Relaxed structures from a DFT study of SiF2N(CH3)2 adsorbed on Si-terminated IrSi(011) (axes b < a < c)

They can include metastable forms and reference structures, such as a clean host or a free molecule. Learned potentials proposed many of the starting structures, and made any amorphous part.

A slab (C2F2H6Ir48NSi49), relaxed in rev-vdW-DF2 with the first 48 atoms held:
108
Lattice="13.176 0 0 -5.5698 11.9409 0 0 0 25" pbc="T T F"
Si 6.923 2.416 6
Si -0.296 2.818 6
Si 2.237 5.401 6
Si 8.194 5.803 6
Si -2.449 8.386 6
Si 3.507 8.788 6
Si 6.04 11.371 6
Si -1.179 11.774 6
Ir 0.398 0.6 6.788
Ir 4.62 2.107 6.788
Ir 8.888 3.585 6.788
Ir -0.066 5.092 6.788
Ir 4.201 6.571 6.788
Ir 8.423 8.078 6.788
Ir -0.485 9.556 6.788
Ir 3.737 11.063 6.788
Ir 6.696 0.194 7.05
Ir 10.963 1.672 7.05
Ir 2.009 3.179 7.05
Ir 6.277 4.657 7.05
Ir -2.677 6.164 7.05
Ir 1.59 7.643 7.05
Ir 5.812 9.15 7.05
Ir -3.096 10.628 7.05
Si 2.703 0.961 7.837
Si 8.66 1.364 7.837
Si 11.193 3.947 7.837
Si 3.973 4.349 7.837
Si 6.506 6.932 7.837
Si -0.713 7.334 7.837
Si 1.82 9.917 7.837
Si 7.777 10.319 7.837
Si 12.434 0.724 8.916
Si 5.215 1.126 8.916
Si 7.747 3.709 8.916
Si 0.528 4.111 8.916
Si 3.061 6.694 8.916
Si 9.018 7.096 8.916
Si -1.625 9.68 8.916
Si 4.331 10.082 8.916
Ir 10.131 0.415 9.704
Ir 1.222 1.894 9.704
Ir 5.444 3.401 9.704
Ir 9.712 4.879 9.704
Ir 0.758 6.386 9.704
Ir 5.025 7.864 9.704
Ir -3.929 9.371 9.704
Ir 0.339 10.849 9.704
Ir 7.524 1.51 9.911
Ir -1.377 2.979 9.915
Ir 2.833 4.485 9.905
Ir -1.849 7.474 9.912
Ir 2.427 8.947 9.912
Ir 6.637 10.459 9.911
Ir -2.261 11.928 9.91
Ir 7.106 5.958 9.979
Si 3.51 2.279 10.72
Si 9.503 2.655 10.741
Si -1.174 5.261 10.747
Si 4.808 5.634 10.723
Si 7.31 8.264 10.738
Si 0.133 8.619 10.742
Si 2.63 11.231 10.738
Si -4.554 11.607 10.748
Si 0.103 2.142 11.884
Si 6.122 2.538 11.892
Si 8.614 5.137 11.879
Si 1.462 5.485 11.876
Si 3.92 8.129 11.871
Si -3.228 8.474 11.886
Si -0.769 11.087 11.876
Si 5.259 11.466 11.88
Ir 6.847 0.301 12.575
Ir 10.98 1.855 12.591
Ir 2.155 3.267 12.572
Ir -2.515 6.266 12.601
Ir 1.628 7.817 12.584
Ir 5.963 9.264 12.603
Ir -3.073 10.81 12.597
Ir 4.193 1.341 12.746
Ir 8.399 2.882 12.818
Ir -0.479 4.339 12.809
Ir 6.358 4.8 12.829
Ir 3.712 5.846 12.784
Ir 7.993 7.325 12.779
Ir -0.984 8.854 12.81
Ir 3.313 10.31 12.804
Ir 7.494 11.842 12.808
Si 9.103 0.643 13.413
Si 1.864 1.064 13.416
Si 10.375 4.049 13.416
Si -0.256 6.619 13.415
Si 5.644 7.074 13.398
Si 8.225 9.598 13.412
Si 0.988 10.02 13.41
Si 4.333 3.597 13.542
Si 6.456 4.401 15.073
N 4.764 3.64 15.432
H 5.464 1.628 15.532
H 3.789 5.522 15.687
F 7.441 3.337 15.779
H 3.785 1.88 16.096
C 4.8 2.302 16.088
H 2.819 4.095 16.147
F 6.497 5.636 16.113
C 3.826 4.536 16.171
H 5.166 2.41 17.12
H 4.167 4.652 17.21

A slab (C2F2H6Ir48NSi49), relaxed in rev-vdW-DF2 with the first 48 atoms held:
108
Lattice="13.176 0 0 -5.5698 11.9409 0 0 0 25" pbc="T T F"
Si 6.923 2.416 6
Si -0.296 2.818 6
Si 2.237 5.401 6
Si 8.194 5.803 6
Si -2.449 8.386 6
Si 3.507 8.788 6
Si 6.04 11.371 6
Si -1.179 11.774 6
Ir 0.398 0.6 6.788
Ir 4.62 2.107 6.788
Ir 8.888 3.585 6.788
Ir -0.066 5.092 6.788
Ir 4.201 6.571 6.788
Ir 8.423 8.078 6.788
Ir -0.485 9.556 6.788
Ir 3.737 11.063 6.788
Ir 6.696 0.194 7.05
Ir 10.963 1.672 7.05
Ir 2.009 3.179 7.05
Ir 6.277 4.657 7.05
Ir -2.677 6.164 7.05
Ir 1.59 7.643 7.05
Ir 5.812 9.15 7.05
Ir -3.096 10.628 7.05
Si 2.703 0.961 7.837
Si 8.66 1.364 7.837
Si 11.193 3.947 7.837
Si 3.973 4.349 7.837
Si 6.506 6.932 7.837
Si -0.713 7.334 7.837
Si 1.82 9.917 7.837
Si 7.777 10.319 7.837
Si 12.434 0.724 8.916
Si 5.215 1.126 8.916
Si 7.747 3.709 8.916
Si 0.528 4.111 8.916
Si 3.061 6.694 8.916
Si 9.018 7.096 8.916
Si -1.625 9.68 8.916
Si 4.331 10.082 8.916
Ir 10.131 0.415 9.704
Ir 1.222 1.894 9.704
Ir 5.444 3.401 9.704
Ir 9.712 4.879 9.704
Ir 0.758 6.386 9.704
Ir 5.025 7.864 9.704
Ir -3.929 9.371 9.704
Ir 0.339 10.849 9.704
Ir 7.527 1.504 9.915
Ir -1.376 2.977 9.912
Ir 2.835 4.486 9.909
Ir 7.112 5.957 9.905
Ir -1.849 7.474 9.912
Ir 2.432 8.95 9.911
Ir -2.258 11.929 9.911
Ir 6.641 10.451 9.979
Si 3.513 2.272 10.748
Si 9.509 2.653 10.748
Si -1.177 5.257 10.742
Si 4.827 5.637 10.718
Si 7.319 8.231 10.724
Si 0.135 8.624 10.738
Si 2.633 11.227 10.742
Si -4.532 11.611 10.738
Si 0.113 2.15 11.886
Si 6.142 2.492 11.884
Si 8.598 5.137 11.877
Si 1.44 5.483 11.875
Si 3.956 8.114 11.892
Si -3.222 8.482 11.871
Si -0.763 11.106 11.88
Si 5.258 11.471 11.879
Ir 6.854 0.287 12.592
Ir 10.987 1.862 12.601
Ir 2.164 3.277 12.597
Ir 6.294 4.828 12.572
Ir -2.535 6.273 12.585
Ir 1.623 7.825 12.575
Ir -3.056 10.813 12.604
Ir 3.686 5.858 12.742
Ir 4.202 1.35 12.808
Ir 8.379 2.893 12.809
Ir -0.492 4.344 12.81
Ir 7.973 7.328 12.786
Ir -0.988 8.854 12.804
Ir 5.908 9.285 12.828
Ir 3.306 10.323 12.818
Ir 7.505 11.833 12.779
Si 9.098 0.666 13.416
Si 1.86 1.063 13.412
Si 4.42 3.633 13.416
Si 10.351 4.059 13.415
Si -0.268 6.625 13.41
Si 8.271 9.598 13.398
Si 0.979 10.015 13.413
Si 5.668 6.941 13.54
Si 5.516 9.205 15.074
N 5.508 7.35 15.428
H 3.384 7.18 15.497
H 7.62 7.216 15.708
F 4.152 9.677 15.791
H 4.281 5.741 16.067
C 4.26 6.841 16.065
F 6.637 9.739 16.108
H 6.699 5.752 16.156
C 6.698 6.852 16.181
H 4.196 7.214 17.098
H 6.654 7.209 17.22

A slab (C2F2H6Ir48NSi49), relaxed in rev-vdW-DF2 with the first 48 atoms held:
108
Lattice="13.176 0 0 -5.5698 11.9409 0 0 0 25" pbc="T T F"
Si 6.923 2.416 6
Si -0.296 2.818 6
Si 2.237 5.401 6
Si 8.194 5.803 6
Si -2.449 8.386 6
Si 3.507 8.788 6
Si 6.04 11.371 6
Si -1.179 11.774 6
Ir 0.398 0.6 6.788
Ir 4.62 2.107 6.788
Ir 8.888 3.585 6.788
Ir -0.066 5.092 6.788
Ir 4.201 6.571 6.788
Ir 8.423 8.078 6.788
Ir -0.485 9.556 6.788
Ir 3.737 11.063 6.788
Ir 6.696 0.194 7.05
Ir 10.963 1.672 7.05
Ir 2.009 3.179 7.05
Ir 6.277 4.657 7.05
Ir -2.677 6.164 7.05
Ir 1.59 7.643 7.05
Ir 5.812 9.15 7.05
Ir -3.096 10.628 7.05
Si 2.703 0.961 7.837
Si 8.66 1.364 7.837
Si 11.193 3.947 7.837
Si 3.973 4.349 7.837
Si 6.506 6.932 7.837
Si -0.713 7.334 7.837
Si 1.82 9.917 7.837
Si 7.777 10.319 7.837
Si 12.434 0.724 8.916
Si 5.215 1.126 8.916
Si 7.747 3.709 8.916
Si 0.528 4.111 8.916
Si 3.061 6.694 8.916
Si 9.018 7.096 8.916
Si -1.625 9.68 8.916
Si 4.331 10.082 8.916
Ir 10.131 0.415 9.704
Ir 1.222 1.894 9.704
Ir 5.444 3.401 9.704
Ir 9.712 4.879 9.704
Ir 0.758 6.386 9.704
Ir 5.025 7.864 9.704
Ir -3.929 9.371 9.704
Ir 0.339 10.849 9.704
Ir 7.523 1.503 9.914
Ir -1.379 2.973 9.906
Ir 2.838 4.491 9.912
Ir 7.117 5.969 9.916
Ir 2.432 8.946 9.904
Ir 6.643 10.459 9.915
Ir -2.259 11.934 9.911
Ir -1.853 7.463 9.969
Si 3.511 2.274 10.741
Si 9.505 2.652 10.728
Si -1.157 5.25 10.722
Si 4.817 5.639 10.744
Si 0.162 8.613 10.724
Si 2.629 11.229 10.743
Si -4.555 11.61 10.746
Si 7.311 8.244 10.753
Si 0.113 2.148 11.878
Si 6.132 2.502 11.88
Si 8.604 5.155 11.88
Si 1.446 5.507 11.89
Si 3.923 8.117 11.881
Si -3.247 8.477 11.87
Si -0.771 11.107 11.884
Si 5.258 11.445 11.882
Ir 6.845 0.293 12.594
Ir 10.986 1.839 12.575
Ir 2.152 3.288 12.585
Ir 6.296 4.84 12.584
Ir 1.622 7.829 12.591
Ir 5.967 9.244 12.604
Ir -3.076 10.814 12.585
Ir -1 8.84 12.74
Ir 4.193 1.356 12.807
Ir 8.376 2.881 12.784
Ir -0.494 4.359 12.777
Ir 3.686 5.87 12.812
Ir -2.561 6.309 12.806
Ir 7.989 7.334 12.839
Ir 3.314 10.304 12.801
Ir 7.496 11.846 12.81
Si 9.101 0.64 13.405
Si 1.863 1.07 13.414
Si 4.412 3.638 13.412
Si 10.359 4.005 13.354
Si 5.658 7.029 13.427
Si 8.217 9.62 13.421
Si 0.968 10.008 13.394
Si -0.207 6.636 13.555
Si -2.488 6.702 15.056
N -0.625 6.618 15.454
H -0.564 4.487 15.575
F -2.913 8.097 15.737
H -0.454 8.718 15.759
H 0.911 5.321 16.136
C -0.188 5.36 16.128
F 10.094 5.616 16.096
C -0.105 7.785 16.219
H 0.995 7.763 16.204
H -0.575 5.337 17.156
H -0.468 7.736 17.256

A slab (C2F2H6Ir48NSi49), relaxed in rev-vdW-DF2 with the first 48 atoms held:
108
Lattice="13.176 0 0 -5.5698 11.9409 0 0 0 25" pbc="T T F"
Si 6.923 2.416 6
Si -0.296 2.818 6
Si 2.237 5.401 6
Si 8.194 5.803 6
Si -2.449 8.386 6
Si 3.507 8.788 6
Si 6.04 11.371 6
Si -1.179 11.774 6
Ir 0.398 0.6 6.788
Ir 4.62 2.107 6.788
Ir 8.888 3.585 6.788
Ir -0.066 5.092 6.788
Ir 4.201 6.571 6.788
Ir 8.423 8.078 6.788
Ir -0.485 9.556 6.788
Ir 3.737 11.063 6.788
Ir 6.696 0.194 7.05
Ir 10.963 1.672 7.05
Ir 2.009 3.179 7.05
Ir 6.277 4.657 7.05
Ir -2.677 6.164 7.05
Ir 1.59 7.643 7.05
Ir 5.812 9.15 7.05
Ir -3.096 10.628 7.05
Si 2.703 0.961 7.837
Si 8.66 1.364 7.837
Si 11.193 3.947 7.837
Si 3.973 4.349 7.837
Si 6.506 6.932 7.837
Si -0.713 7.334 7.837
Si 1.82 9.917 7.837
Si 7.777 10.319 7.837
Si 12.434 0.724 8.916
Si 5.215 1.126 8.916
Si 7.747 3.709 8.916
Si 0.528 4.111 8.916
Si 3.061 6.694 8.916
Si 9.018 7.096 8.916
Si -1.625 9.68 8.916
Si 4.331 10.082 8.916
Ir 10.131 0.415 9.704
Ir 1.222 1.894 9.704
Ir 5.444 3.401 9.704
Ir 9.712 4.879 9.704
Ir 0.758 6.386 9.704
Ir 5.025 7.864 9.704
Ir -3.929 9.371 9.704
Ir 0.339 10.849 9.704
Ir 3.325 0.012 9.93
Ir -1.374 2.972 9.913
Ir 2.835 4.496 9.91
Ir 7.114 5.96 9.891
Ir -1.85 7.473 9.918
Ir 2.423 8.938 9.906
Ir 6.639 10.459 9.912
Ir 7.52 1.482 9.97
Si 3.497 2.304 10.71
Si 9.521 2.65 10.734
Si -1.172 5.255 10.744
Si 4.809 5.647 10.735
Si 7.31 8.239 10.734
Si 0.141 8.616 10.732
Si 2.639 11.207 10.724
Si -4.556 11.609 10.731
Si 0.115 2.136 11.887
Si 6.112 2.478 11.865
Si 8.602 5.112 11.871
Si 1.457 5.455 11.895
Si 3.893 8.106 11.896
Si -3.246 8.444 11.883
Si -0.736 11.075 11.871
Si 5.235 11.452 11.88
Ir 6.292 4.825 12.504
Ir 10.983 1.844 12.597
Ir 2.183 3.236 12.591
Ir -2.532 6.242 12.597
Ir 1.607 7.799 12.589
Ir 5.935 9.233 12.571
Ir -3.091 10.774 12.552
Ir 4.158 1.277 12.749
Ir 8.365 2.862 12.772
Ir -0.493 4.317 12.802
Ir 3.687 5.816 12.814
Ir 7.981 7.298 12.793
Ir -0.996 8.83 12.78
Ir 3.265 10.336 12.81
Ir 7.478 11.82 12.787
Ir 6.758 0.344 12.96
Si 9.124 0.653 13.444
Si 1.846 1.028 13.415
Si 10.333 4.028 13.415
Si -0.275 6.593 13.413
Si 5.651 6.998 13.396
Si 8.202 9.581 13.393
Si 4.449 3.586 13.526
Si 0.959 9.968 13.461
Si 5.759 1.232 14.907
H 6.956 4.007 15.24
N 5.056 3.035 15.27
F 4.679 0.328 15.709
H 3.106 2.319 15.79
C 6.067 3.95 15.883
F 6.929 1.331 16.038
H 5.631 4.957 15.975
C 3.892 2.956 16.21
H 3.49 3.97 16.36
H 6.349 3.57 16.873
H 4.223 2.542 17.172
